Relaxed structures from a DFT study of one impact of a neutral 35 eV Ar atom on bare W(110); incident along the normal, aimed at a point 0.1 Å from the highest W atom, on a line that passes 0.10 Å from W at the top and 1.48 Å from W 2.1 Å below the top

They can include metastable forms, forms that only their symmetry keeps from distorting, and reference structures, such as a clean host or a free molecule. Many lattices were held, and may come from another functional. Learned potentials proposed many of the starting structures, and made any amorphous part.

A slab (130 W atoms), relaxed in PBEsol with the first 26 atoms held:
130
Lattice="8.5786 -10.7839 0 13.821 4.044 0 0 0 22.9" pbc="T T F"
W 10.008 -10.11 2
W 7.626 -8.762 2
W 12.868 -8.762 2
W 10.485 -7.414 2
W 15.727 -7.414 2
W 8.102 -6.066 2
W 13.345 -6.066 2
W 18.587 -6.066 2
W 5.719 -4.718 2
W 10.962 -4.718 2
W 16.204 -4.718 2
W 3.336 -3.37 2
W 8.579 -3.37 2
W 13.821 -3.37 2
W 19.064 -3.37 2
W 6.196 -2.022 2
W 11.438 -2.022 2
W 16.681 -2.022 2
W 3.813 -0.674 2
W 9.055 -0.674 2
W 14.298 -0.674 2
W 6.672 0.674 2
W 11.915 0.674 2
W 9.532 2.022 2
W 14.774 2.022 2
W 12.391 3.37 2
W 11.438 -9.436 4.134
W 9.055 -8.087 4.134
W 14.297 -8.088 4.134
W 6.672 -6.74 4.134
W 11.915 -6.74 4.133
W 17.157 -6.74 4.134
W 4.289 -5.392 4.133
W 9.532 -5.392 4.134
W 14.774 -5.392 4.133
W 20.017 -5.392 4.134
W 7.149 -4.044 4.134
W 12.391 -4.044 4.134
W 17.633 -4.044 4.134
W 4.766 -2.695 4.134
W 10.008 -2.696 4.134
W 15.25 -2.695 4.134
W 2.382 -1.348 4.134
W 7.625 -1.348 4.134
W 12.868 -1.348 4.134
W 0 0 4.133
W 5.242 0 4.134
W 10.485 0 4.133
W 15.727 0 4.134
W 8.102 1.348 4.134
W 13.344 1.348 4.134
W 10.961 2.697 4.134
W 10.008 -10.109 6.362
W 7.625 -8.761 6.362
W 12.867 -8.762 6.362
W 10.485 -7.413 6.362
W 15.727 -7.414 6.362
W 8.102 -6.066 6.362
W 13.344 -6.065 6.362
W 18.587 -6.065 6.362
W 5.719 -4.717 6.362
W 10.961 -4.717 6.362
W 16.204 -4.718 6.362
W 3.336 -3.369 6.362
W 8.578 -3.37 6.362
W 13.821 -3.369 6.362
W 19.063 -3.37 6.362
W 6.195 -2.021 6.362
W 11.437 -2.022 6.362
W 16.68 -2.022 6.362
W 3.812 -0.674 6.362
W 9.055 -0.674 6.362
W 14.297 -0.673 6.362
W 6.672 0.675 6.362
W 11.914 0.674 6.362
W 9.532 2.023 6.362
W 14.774 2.022 6.362
W 12.391 3.37 6.362
W 11.437 -9.435 8.59
W 9.055 -8.087 8.59
W 14.297 -8.088 8.59
W 6.671 -6.74 8.59
W 11.914 -6.739 8.59
W 17.157 -6.74 8.59
W 4.289 -5.391 8.59
W 9.531 -5.391 8.59
W 14.774 -5.391 8.59
W 20.017 -5.391 8.59
W 7.148 -4.043 8.59
W 12.391 -4.043 8.59
W 17.633 -4.044 8.59
W 4.766 -2.695 8.59
W 10.008 -2.696 8.59
W 15.251 -2.695 8.59
W 2.382 -1.348 8.59
W 7.625 -1.347 8.59
W 12.867 -1.348 8.59
W 0 0.001 8.59
W 5.242 0.001 8.59
W 10.485 0.001 8.59
W 15.727 0.001 8.59
W 8.102 1.349 8.59
W 13.344 1.348 8.59
W 10.961 2.697 8.59
W 10.008 -10.109 10.724
W 7.625 -8.761 10.724
W 12.867 -8.761 10.724
W 10.485 -7.413 10.724
W 15.727 -7.413 10.724
W 8.102 -6.066 10.724
W 13.344 -6.065 10.724
W 18.586 -6.065 10.724
W 5.719 -4.717 10.724
W 10.961 -4.717 10.724
W 16.203 -4.717 10.725
W 3.336 -3.369 10.724
W 8.578 -3.369 10.724
W 13.821 -3.369 10.724
W 19.063 -3.369 10.724
W 6.195 -2.021 10.724
W 11.437 -2.021 10.724
W 16.68 -2.021 10.724
W 3.812 -0.674 10.724
W 9.055 -0.673 10.724
W 14.297 -0.673 10.724
W 6.672 0.675 10.724
W 11.914 0.675 10.724
W 9.532 2.023 10.724
W 14.774 2.023 10.724
W 12.391 3.371 10.724

A slab (130 W atoms), relaxed in RPBE with the first 26 atoms held:
130
Lattice="8.5786 -10.7839 0 13.821 4.044 0 0 0 22.9" pbc="T T F"
W 10.008 -10.11 2
W 7.625 -8.762 2
W 12.868 -8.762 2
W 10.485 -7.414 2
W 15.727 -7.414 2
W 8.102 -6.066 2
W 13.344 -6.066 2
W 18.587 -6.066 2
W 5.719 -4.718 2
W 10.961 -4.718 2
W 16.204 -4.718 2
W 3.336 -3.37 2
W 8.579 -3.37 2
W 13.821 -3.37 2
W 19.063 -3.37 2
W 6.196 -2.022 2
W 11.438 -2.022 2
W 16.681 -2.022 2
W 3.813 -0.674 2
W 9.055 -0.674 2
W 14.298 -0.674 2
W 6.672 0.674 2
W 11.915 0.674 2
W 9.532 2.022 2
W 14.774 2.022 2
W 12.391 3.37 2
W 11.438 -9.436 4.2
W 9.055 -8.088 4.2
W 14.297 -8.088 4.2
W 6.672 -6.74 4.199
W 11.914 -6.74 4.2
W 17.158 -6.74 4.199
W 4.289 -5.392 4.199
W 9.531 -5.392 4.2
W 14.774 -5.392 4.199
W 20.017 -5.392 4.199
W 7.148 -4.044 4.2
W 12.391 -4.044 4.2
W 17.634 -4.043 4.199
W 4.765 -2.696 4.2
W 10.008 -2.696 4.2
W 15.251 -2.696 4.199
W 2.382 -1.348 4.199
W 7.625 -1.348 4.2
W 12.868 -1.348 4.199
W 0 0 4.199
W 5.241 0 4.2
W 10.485 0 4.199
W 15.727 0 4.199
W 8.102 1.348 4.199
W 13.345 1.348 4.199
W 10.961 2.696 4.199
W 10.008 -10.11 6.477
W 7.625 -8.761 6.477
W 12.867 -8.761 6.477
W 10.484 -7.414 6.477
W 15.727 -7.413 6.477
W 8.102 -6.066 6.477
W 13.344 -6.065 6.477
W 18.587 -6.065 6.477
W 5.719 -4.717 6.477
W 10.961 -4.718 6.477
W 16.204 -4.717 6.477
W 3.336 -3.369 6.477
W 8.578 -3.37 6.477
W 13.821 -3.369 6.477
W 19.063 -3.369 6.477
W 6.195 -2.022 6.477
W 11.438 -2.021 6.477
W 16.68 -2.021 6.477
W 3.812 -0.674 6.477
W 9.055 -0.674 6.477
W 14.297 -0.673 6.477
W 6.672 0.674 6.477
W 11.915 0.675 6.477
W 9.532 2.022 6.477
W 14.774 2.022 6.477
W 12.391 3.37 6.477
W 11.438 -9.436 8.758
W 9.055 -8.087 8.758
W 14.297 -8.087 8.759
W 6.671 -6.739 8.758
W 11.914 -6.74 8.759
W 17.156 -6.739 8.758
W 4.289 -5.391 8.758
W 9.532 -5.391 8.758
W 14.773 -5.391 8.759
W 20.017 -5.391 8.758
W 7.148 -4.044 8.758
W 12.391 -4.043 8.759
W 17.633 -4.043 8.758
W 4.766 -2.695 8.758
W 10.008 -2.696 8.758
W 15.25 -2.695 8.758
W 2.382 -1.348 8.758
W 7.625 -1.348 8.759
W 12.867 -1.348 8.758
W 0 0 8.758
W 5.242 0 8.758
W 10.484 0.001 8.759
W 15.727 0.001 8.758
W 8.101 1.349 8.759
W 13.344 1.348 8.758
W 10.961 2.697 8.758
W 10.009 -10.11 10.96
W 7.626 -8.761 10.96
W 12.868 -8.761 10.961
W 10.486 -7.413 10.961
W 15.726 -7.413 10.961
W 8.102 -6.065 10.96
W 13.343 -6.065 10.961
W 18.586 -6.065 10.96
W 5.719 -4.717 10.96
W 10.961 -4.718 10.961
W 16.202 -4.717 10.961
W 3.336 -3.369 10.961
W 8.579 -3.369 10.961
W 13.82 -3.369 10.961
W 19.063 -3.369 10.96
W 6.196 -2.022 10.96
W 11.437 -2.021 10.96
W 16.679 -2.02 10.96
W 3.812 -0.674 10.96
W 9.054 -0.674 10.96
W 14.297 -0.673 10.96
W 6.672 0.674 10.96
W 11.914 0.675 10.96
W 9.531 2.023 10.96
W 14.774 2.022 10.96
W 12.391 3.371 10.96
